Relaxed surfaces of Nb2Se4LiGaCl3 (R3)

Miller indices refer to the conventional cell with roughly a = 6.9 Å, c = 37.8 Å. A slab's termination, or an adsorbate's site, needn't be the most stable one. Unless it was free, the lattice is the bulk crystal's, which may come from another functional.

A (0001) slab (6 Cl, 2 Ga, 2 Li, 4 Nb and 8 Se atoms), relaxed in r2SCAN+rVV10:
22
Lattice="6.9519 0 0 -3.476 6.0205 0 0 0 24.3939" pbc="T T F"
Cl 4.973 0.465 7.374
Cl 1.392 1.482 7.374
Cl 4.063 4.074 7.374
Ga 0 0 8.175
Li 3.476 2.007 8.512
Se 3.465 0.002 10.517
Se 1.746 3.019 10.517
Se 5.218 2.999 10.517
Se 0 0 10.622
Nb 3.476 2.007 12.194
Nb 0 2.122 12.194
Nb -1.639 4.959 12.194
Nb 1.638 4.96 12.194
Se 0 0 13.766
Se 3.486 0.002 13.871
Se 1.735 3 13.871
Se 5.207 3.018 13.871
Li 3.476 2.007 15.867
Ga 0 0 16.215
Cl 1.979 0.468 17.012
Cl 5.557 1.48 17.012
Cl 2.892 4.072 17.012
